Relaxed point defects in MnFe5Si4 (C2/m)

Each is one defect in a periodic cell, named by the atoms that it adds and removes. Nearby atoms may have rearranged, and its site needn't be the most stable one. Unless it was free, the lattice is the bulk crystal's, which may come from another functional.

One Fe vacancy (Fe39Mn8Si32, net moment 0.5 μB), relaxed in r2SCAN:
79
Lattice="1.3043 7.7432 -4.5914 1.3043 -7.7432 -4.5914 -10.3794 0 -4.5765" pbc="T T T"
Fe -5.8 0 -12.37
Si -7.121 -1.935 -11.997
Si -7.121 1.935 -11.997
Si -3.866 0 -11.003
Fe -5.192 -1.931 -10.581
Fe -5.192 1.931 -10.581
Si -6.491 -3.873 -10.091
Si -6.493 0 -10.085
Si -6.491 3.873 -10.091
Fe -7.705 -5.819 -9.669
Fe -7.716 -1.939 -9.677
Fe -1.899 0 -9.678
Fe -7.716 1.939 -9.677
Fe -7.705 5.819 -9.669
Mn -9.067 -3.879 -9.171
Mn -3.236 -1.948 -9.166
Mn -9.066 0 -9.168
Mn -3.236 1.948 -9.166
Mn -9.067 3.879 -9.171
Fe -4.578 -3.888 -8.683
Fe -4.574 0 -8.692
Fe -4.578 3.888 -8.683
Si -5.741 -5.905 -8.286
Si -5.798 -1.942 -8.276
Si 0.025 0 -8.272
Si -5.798 1.942 -8.276
Si -5.741 5.905 -8.286
Fe -7.093 -3.897 -7.79
Fe -1.267 -1.939 -7.776
Fe -7.093 0 -7.779
Fe -1.267 1.939 -7.776
Fe -7.093 3.897 -7.79
Si -2.598 -3.877 -7.391
Si -8.419 -1.945 -7.405
Si -2.59 0 -7.405
Si -8.419 1.945 -7.405
Si -2.598 3.877 -7.391
Fe -3.887 -1.93 -6.877
Fe -9.712 0 -6.87
Fe 1.95 0 -6.891
Fe -3.887 1.93 -6.877
Fe -3.879 -5.79 -6.85
Fe -3.879 5.79 -6.85
Si -5.177 -3.864 -6.355
Si 0.658 -1.935 -6.363
Si 0.658 1.935 -6.363
Si -5.177 3.864 -6.355
Si -5.199 0 -6.318
Fe -0.673 -3.869 -5.982
Fe -6.508 -1.952 -6.015
Fe -0.658 0 -5.991
Fe -6.508 1.952 -6.015
Fe -0.673 3.869 -5.982
Si -1.97 -5.793 -5.489
Si -1.969 -1.94 -5.492
Si -7.74 0 -5.47
Si -1.969 1.94 -5.492
Si -1.97 5.793 -5.489
Fe -3.203 -3.848 -5.053
Fe -3.15 0 -5.085
Fe -3.203 3.848 -5.053
Mn -4.612 -1.808 -4.557
Mn -4.612 1.808 -4.557
Fe -0.056 -5.804 -4.095
Fe -0.043 -1.937 -4.093
Fe -0.043 1.937 -4.093
Fe -0.056 5.804 -4.095
Si -1.283 -3.862 -3.674
Si -1.265 0 -3.668
Si -1.283 3.862 -3.674
Fe -2.568 -1.929 -3.181
Fe -2.568 1.929 -3.181
Si -3.953 0 -2.837
Fe 0.649 -3.871 -2.3
Fe 0.649 3.871 -2.3
Si -0.642 -1.929 -1.769
Si -0.642 1.929 -1.769
Fe -1.987 0 -1.395
Mn -0.003 0 -0.004
